Relaxed surfaces of CaSb2F8 (C2/m)

Miller indices refer to the conventional cell with roughly a = 10.0 Å, b = 7.4 Å, c = 5.3 Å, beta = 108.5°. A slab's termination, or an adsorbate's site, needn't be the most stable one. Unless it was free, the lattice is the bulk crystal's, which may come from another functional.

A (001) slab (3 Ca, 24 F and 6 Sb atoms), relaxed in r2SCAN+rVV10:
33
Lattice="6.0036 0 0 -1.6958 5.7592 0 0 0 28.0425" pbc="T T F"
F 5.76 0.182 7.591
Sb 4.164 1.376 7.565
F -0.596 2.969 7.941
F 1.291 5.492 7.941
F 2.463 2.649 8.673
Ca -0.52 4.88 9.056
F 4.33 1.252 9.517
F 1.2 1.012 10.272
F 3.676 4.322 10.272
F 0.925 3.799 10.5
Sb 2.493 2.626 10.669
Sb 5.414 0.441 12.44
F -0.708 5.02 12.557
F 0.701 2.068 12.831
F 2.522 4.503 12.831
F 3.601 1.797 13.629
Ca 0.705 3.963 14.021
F 5.509 0.37 14.414
F 2.405 0.1 15.211
F 4.892 3.424 15.211
F 2.118 2.906 15.485
Sb 3.695 1.726 15.602
Sb -1.083 5.301 17.373
F 0.486 4.127 17.543
F 1.906 1.155 17.77
F 3.738 3.604 17.77
F 4.78 0.916 18.525
Ca 1.93 3.047 18.987
F -1.052 5.278 19.37
F 0.119 2.435 20.101
F 2.006 4.957 20.101
Sb 4.946 0.791 20.477
F 3.35 1.985 20.451
